Relaxed structures: Ag2TeBr6

The Ag and Te atoms of Ag2TeBr6 were arranged in different patterns on the sites that they share. All patterns used one cell of 18 atoms with 6 of these sites, and the atoms and the lattice relaxed.

Ag2TeBr6 (R-3), R-3 order with 67% unlike pairs, relaxed in r2SCAN+D3(BJ) (VASP):
{"group": "R-3", "cell": {"a": 7.019, "c": 18.456}, "sites": [["Ag", "6c", 0, 0, 0.3203], ["Br", "18f", 0.0076, 0.6504, 0.752], ["Te", "3a", 0, 0, 0]]}

Ag2TeBr6 (R-3), R-3 order with 67% unlike pairs, relaxed in rev-vdW-DF2 (VASP):
{"group": "R-3", "cell": {"a": 7.04, "c": 18.301}, "sites": [["Ag", "6c", 0, 0, 0.3183], ["Br", "18f", 0.0045, 0.6486, 0.7532], ["Te", "3a", 0, 0, 0]]}

Ag2TeBr6 (R-3), R3 order with 67% unlike pairs, relaxed in r2SCAN+D3(BJ) (VASP):
{"group": "R-3", "cell": {"a": 7.02, "c": 18.443}, "sites": [["Ag", "6c", 0, 0, 0.1805], ["Br", "18f", 0.0071, 0.3577, 0.252], ["Te", "3b", 0, 0, 0.5]]}

Ag2TeBr6 (R-3), R3 order with 67% unlike pairs, relaxed in rev-vdW-DF2 (VASP):
{"group": "R-3", "cell": {"a": 7.04, "c": 18.299}, "sites": [["Ag", "6c", 0, 0, 0.1826], ["Br", "18f", 0.004, 0.3562, 0.2532], ["Te", "3b", 0, 0, 0.5]]}

Ag2TeBr6 (R-3), R-3 order with 33% unlike pairs, unstable to distortion according to a learned potential, relaxed in r2SCAN+D3(BJ) (VASP):
{"group": "R-3", "cell": {"a": 7.213, "c": 32.621}, "sites": [["Ag", "3a", 0, 0, 0], ["Ag", "3b", 0, 0, 0.5], ["Ag", "6c", 0, 0, 0.3291], ["Br", "18f", 0.0005, 0.6622, 0.8808], ["Br", "18f", 0.0068, 0.3253, 0.6219], ["Te", "6c", 0, 0, 0.1669]]}

Ag2TeBr6 (R-3), R-3 order with 33% unlike pairs, unstable to distortion according to a learned potential, relaxed in rev-vdW-DF2 (VASP):
{"group": "R-3", "cell": {"a": 7.22, "c": 32.57}, "sites": [["Ag", "3a", 0, 0, 0], ["Ag", "3b", 0, 0, 0.5], ["Ag", "6c", 0, 0, 0.329], ["Br", "18f", 0.0023, 0.6631, 0.1178], ["Br", "18f", 0.0069, 0.6818, 0.6216], ["Te", "6c", 0, 0, 0.167]]}

Ag2TeBr6 (R-3), R3 order with 33% unlike pairs, unstable to distortion according to a learned potential, relaxed in r2SCAN+D3(BJ) (VASP):
{"group": "R-3", "cell": {"a": 7.212, "c": 32.618}, "sites": [["Ag", "3a", 0, 0, 0], ["Ag", "3b", 0, 0, 0.5], ["Ag", "6c", 0, 0, 0.1709], ["Br", "18f", 0.0005, 0.3383, 0.3808], ["Br", "18f", 0.0069, 0.6815, 0.1219], ["Te", "6c", 0, 0, 0.3331]]}

Ag2TeBr6 (R-3), R3 order with 33% unlike pairs, unstable to distortion according to a learned potential, relaxed in rev-vdW-DF2 (VASP):
{"group": "R-3", "cell": {"a": 7.22, "c": 32.574}, "sites": [["Ag", "3a", 0, 0, 0], ["Ag", "3b", 0, 0, 0.5], ["Ag", "6c", 0, 0, 0.329], ["Br", "18f", 0.0024, 0.3392, 0.1178], ["Br", "18f", 0.0069, 0.3251, 0.6216], ["Te", "6c", 0, 0, 0.167]]}
